Relaxed surfaces of ThTeO (P4/nmm)

Miller indices refer to the conventional cell with roughly a = 4.1 Å, c = 7.5 Å. A slab's termination, or an adsorbate's site, needn't be the most stable one. Unless it was free, the lattice is the bulk crystal's, which may come from another functional.

A (001) slab (4 O, 4 Te and 4 Th atoms), relaxed in r2SCAN+rVV10:
12
Lattice="4.1288 0 0 0 4.1288 0 0 0 28.7891" pbc="T T F"
Te 3.097 3.097 7.719
Th 1.032 1.032 9.304
O 3.097 1.032 10.572
O 1.032 3.097 10.572
Th 3.097 3.097 11.846
Te 1.032 1.032 13.333
Te 3.097 3.097 15.456
Th 1.032 1.032 16.943
O 3.097 1.032 18.217
O 1.032 3.097 18.217
Th 3.097 3.097 19.485
Te 1.032 1.032 21.07

A (111) slab (10 O, 10 Te and 10 Th atoms), relaxed in r2SCAN+rVV10:
30
Lattice="5.839 0 0 2.9195 8.1805 0 0 0 28.3432" pbc="T T F"
Te 2.92 2.019 7.908
Th 5.839 0.796 8.253
O 4.216 7.274 8.913
O 7.462 7.274 8.913
Te 5.839 4.148 8.973
Th 2.92 5.469 9.648
Th 5.839 7.782 10.46
Te 5.839 1.145 11.237
O 4.357 6.102 11.454
O 7.321 6.102 11.454
Te 2.92 3.008 11.767
Th 5.839 4.389 12.329
Th 2.92 6.766 13.295
Te 5.839 8.145 13.752
O 4.373 5.055 14.172
O 7.305 5.055 14.172
Te 5.839 1.965 14.591
Th 2.92 3.343 15.048
Th 5.839 5.72 16.015
Te 2.92 7.101 16.576
O 1.482 4.007 16.89
O 4.357 4.007 16.89
Te 2.92 0.784 17.106
Th 5.839 2.328 17.883
Th 2.92 4.64 18.695
O 1.623 2.835 19.431
O 4.216 2.835 19.431
Te 5.839 5.961 19.371
Th 2.92 1.132 20.09
Te 2.92 8.09 20.435

A (212) slab (14 O, 14 Te and 14 Th atoms), relaxed in r2SCAN+rVV10:
42
Lattice="8.6858 0 0 -1.9626 9.0213 0 0 0 27.3463" pbc="T T F"
Te -1.033 7.772 7.648
Th 7.493 0.908 8.383
O 4.27 7.993 8.508
O 5.422 1.385 9.226
Te 7.613 4.004 9.158
Te 1.936 1.889 9.473
Th 2.196 8.551 9.452
Th 5.457 6.381 9.743
O 4.251 4.438 10.119
O 3.213 6.881 10.77
Th 2.194 4.693 11.094
Th 5.357 2.666 11.17
Te -0.124 7.013 11.17
Te 7.772 0.242 11.3
O 4.26 0.439 11.58
O 3.277 3.09 12.435
Th 2.147 0.958 12.666
Te 5.747 5.513 12.809
Te -0.118 3.283 12.903
Th 3.428 7.839 13.012
O 2.318 5.697 13.274
O 1.315 8.321 14.073
Th 0.205 6.179 14.335
Te 5.713 1.714 14.444
Te 6.572 8.505 14.538
Th 3.448 4.038 14.681
O 2.318 1.907 14.911
O 1.335 4.557 15.766
Te 6.51 4.755 16.047
Th 0.239 2.33 16.177
Te 3.757 7.005 16.176
Th 3.402 0.304 16.252
O 0.421 7.137 16.576
O 1.345 0.558 17.228
Th 6.862 7.637 17.604
Te 3.659 3.107 17.873
Th 1.438 5.467 17.895
O 0.174 3.612 18.12
Te 6.669 0.993 18.189
O -0.637 6.025 18.839
Th 6.789 4.089 18.963
Te 4.666 6.246 19.699

A (313) slab (18 O, 18 Te and 18 Th atoms), relaxed in r2SCAN+rVV10:
54
Lattice="8.6858 0 0 -1.9626 12.9081 0 0 0 27.0416" pbc="T T F"
Te -1.019 11.013 7.652
O 4.274 11.117 8.522
Th 7.496 0.144 8.635
Te 7.583 7.014 8.831
O 5.429 0.53 9.528
Th 5.512 9.308 9.505
Th 2.218 11.573 9.524
O 4.182 7.296 9.652
Te 1.951 1.013 9.846
Te 7.603 3.146 9.798
O 3.215 9.729 10.644
Th 5.455 5.496 10.694
Th 2.224 7.609 10.735
O 4.248 3.488 10.832
Te -0.125 9.846 11.049
Te 5.812 12.022 11.435
Th 5.367 1.604 11.61
Th 2.178 3.605 11.808
O 3.215 5.805 11.792
O 2.307 12.212 11.758
Te -0.127 5.874 12.264
Te 5.721 8.147 12.482
O 3.262 1.844 12.937
Th 0.19 12.603 12.86
O 2.306 8.273 12.959
Th 3.446 10.455 12.98
Te -0.165 1.958 13.359
Te 5.761 4.176 13.683
O 2.333 4.289 14.104
Th 0.187 8.586 14.062
O 1.327 10.769 14.082
Th 3.444 6.438 14.181
Te 6.598 10.894 14.559
Te 5.722 0.259 14.778
O 2.381 0.328 15.249
Th 3.418 2.528 15.234
O 1.326 6.829 15.283
Th 0.228 4.53 15.432
Te 6.507 7.019 15.607
Te 3.759 9.195 15.992
O 1.348 2.646 16.21
Th 0.141 0.637 16.347
Th 1.409 11.432 16.307
O 0.419 9.313 16.397
Te 6.679 2.987 17.244
Te 3.645 5.121 17.196
O -0.549 11.746 17.389
O 0.167 5.604 17.514
Th 1.415 7.469 17.517
Th 6.807 9.733 17.537
Te 4.736 12.028 18.211
Th 6.786 5.989 18.406
O -0.64 7.925 18.519
Te 4.652 8.029 19.39

A (312) slab (18 O, 18 Te and 18 Th atoms), relaxed in r2SCAN+rVV10:
54
Lattice="9.6172 0 0 2.5269 10.9635 0 0 0 26.7395" pbc="T T F"
Te 4.2 4.9 7.765
O 8.81 3.329 8.015
Th 5.115 10.369 8.337
Te 7.814 8.917 8.56
Te 2.647 8.523 8.688
Th 6.855 3.655 8.934
O 1.112 0.712 9.205
Th 0.842 2.955 9.35
O 7.008 5.852 9.403
Te 4.056 1.799 9.78
Th 5.069 6.932 10.05
Te 7.512 0.924 10.421
O 5.176 9.653 10.404
O 8.78 4.125 10.533
Th 8.758 6.494 10.624
Te 2.197 5.387 11.044
Th 3.18 10.649 11.344
O 0.893 2.112 11.582
O 6.952 7.578 11.632
Th 7.073 10.012 11.723
Te 5.591 4.346 11.869
Te 10.076 8.861 12.349
Th 8.54 3.176 12.629
O 2.663 0.182 12.752
O 8.702 5.667 12.825
Th 2.832 2.588 12.868
Te 3.857 7.953 13.015
Te 5.761 1.376 13.725
O 0.915 3.663 13.914
Th 6.786 6.741 13.871
O 6.955 9.148 13.988
Th 10.695 6.153 14.11
Te 9.158 0.469 14.39
Te 4.026 4.983 14.871
Th 5.071 10.281 15.016
O 2.665 1.751 15.108
O 8.724 7.218 15.158
Th 8.964 9.644 15.396
Te 7.42 3.943 15.695
Th 0.859 2.836 16.116
O 10.455 5.204 16.207
Te 2.105 8.405 16.319
O 6.968 10.64 16.336
Th 4.548 2.397 16.69
Te 5.561 7.53 16.96
O 2.609 3.478 17.336
Th 8.776 6.374 17.39
O 8.506 8.617 17.534
Th 2.762 5.675 17.806
Te 6.97 0.807 18.052
Te 1.803 0.412 18.179
Th 7.029 9.924 18.402
O 10.424 6 18.724
Te 5.418 4.429 18.975

A (113) slab (12 O, 12 Te and 12 Th atoms), relaxed in r2SCAN+rVV10:
36
Lattice="5.839 0 0 2.9195 11.6236 0 0 0 27.4625" pbc="T T F"
Te 5.839 2.089 7.892
Th 2.92 3.046 9.076
O 1.626 4.967 9.154
O 4.213 4.967 9.154
Th 2.92 6.763 9.27
Te 5.839 7.891 9.71
Te 5.839 11.532 9.686
Th 5.839 4.748 10.784
Th 5.839 0.939 10.906
O 1.493 2.818 10.964
O 4.346 2.818 10.964
Te 2.92 9.37 11.472
Te 2.92 5.769 12.118
Th 5.839 10.318 12.705
O 1.468 0.612 12.834
O 4.371 0.612 12.834
Th 2.92 2.547 12.877
Te 5.839 7.157 13.499
Te 5.839 3.515 13.964
Th 2.92 8.125 14.585
O 4.371 10.06 14.628
O 7.307 10.06 14.628
Th 5.839 0.354 14.757
Te 2.92 4.903 15.345
Te 2.92 1.302 15.991
O 4.346 7.854 16.498
O 7.332 7.854 16.498
Th 5.839 9.734 16.557
Th 5.839 5.924 16.679
Te 5.839 2.781 17.752
Te 2.92 10.763 17.777
Th 2.92 3.909 18.193
O 1.626 5.705 18.309
O 4.213 5.705 18.309
Th 2.92 7.626 18.386
Te 5.839 8.583 19.57

A (310) slab (32 O, 32 Te and 32 Th atoms), relaxed in r2SCAN+rVV10:
96
Lattice="13.0565 0 0 0 15.2835 0 0 0 26.0652" pbc="T T F"
Te 12.012 6.487 7.433
Te 5.484 8.797 7.433
O 6.452 0.121 8.032
O 12.98 15.163 8.032
Te 4.55 2.865 8.27
Te 11.079 12.419 8.27
Th 11.265 0.978 8.491
Th 4.737 14.305 8.491
Th 4.529 6.205 8.811
Th 11.057 9.079 8.811
O 9.276 0.198 9.208
O 2.748 15.085 9.208
Te 0.565 2.906 9.525
O 2.715 7.308 9.461
O 9.244 7.976 9.461
Te 7.094 12.378 9.525
Te 7.314 5.207 9.627
Te 0.786 10.077 9.627
Th 7.219 1.33 9.654
Th 0.69 13.953 9.654
Th 0.681 6.454 9.99
Th 7.209 8.83 9.99
O 5.24 0.05 10.395
O 11.769 15.233 10.395
O 5.215 7.558 10.653
O 11.743 7.726 10.653
Te 9.865 2.962 10.789
Te 3.337 12.322 10.789
Th 3.194 1.381 10.858
Th 9.722 13.902 10.858
Th 9.798 6.445 11.238
Th 3.27 8.839 11.238
Te 3.233 4.758 11.261
Te 9.761 10.526 11.261
O 7.822 0.011 11.577
O 1.294 15.273 11.577
O 1.325 7.641 11.935
O 7.853 7.643 11.935
Th 12.407 1.337 12.227
Th 5.879 13.946 12.227
Te 5.878 2.81 12.308
Te 12.406 12.474 12.308
Te 12.413 4.911 12.428
Te 5.885 10.372 12.428
Th 5.863 6.302 12.579
Th 12.391 8.981 12.579
O 10.439 0.064 12.886
O 3.911 15.22 12.886
O 3.923 7.578 13.18
O 10.451 7.706 13.18
Th 8.499 1.34 13.486
Th 1.971 13.944 13.486
Te 1.949 2.731 13.638
Te 8.477 12.553 13.638
Te 8.484 4.832 13.758
Th 1.955 6.304 13.839
Th 8.483 8.979 13.839
Te 1.956 10.451 13.758
O 6.509 -0.001 14.131
O 13.037 0.001 14.131
O 6.54 7.631 14.488
O 0.012 7.652 14.488
Th 4.564 1.197 14.827
Te 11.129 2.884 14.804
Te 4.601 12.399 14.804
Th 11.092 14.087 14.827
Th 11.168 6.26 15.208
Th 4.64 9.023 15.208
Te 4.497 4.68 15.277
Te 11.026 10.603 15.277
O 9.147 0.084 15.412
O 2.619 15.199 15.412
O 9.122 7.592 15.671
O 2.594 7.692 15.671
Th 0.624 1.188 16.076
Th 7.153 14.096 16.076
Te 7.048 2.435 16.438
Th 7.143 6.312 16.411
Th 0.615 8.972 16.411
Te 0.52 12.849 16.438
Te 0.74 4.736 16.54
Te 7.268 10.548 16.54
O 11.647 0.334 16.604
O 5.119 14.949 16.604
O 5.086 7.444 16.857
O 11.614 7.84 16.857
Th 9.833 1.437 17.254
Th 3.305 13.846 17.254
Th 3.097 6.663 17.574
Th 9.625 8.62 17.574
Te 9.812 4.777 17.795
Te 3.283 10.506 17.795
O 7.91 7.521 18.034
O 1.382 7.762 18.034
Te 2.35 1.155 18.632
Te 8.879 14.128 18.632
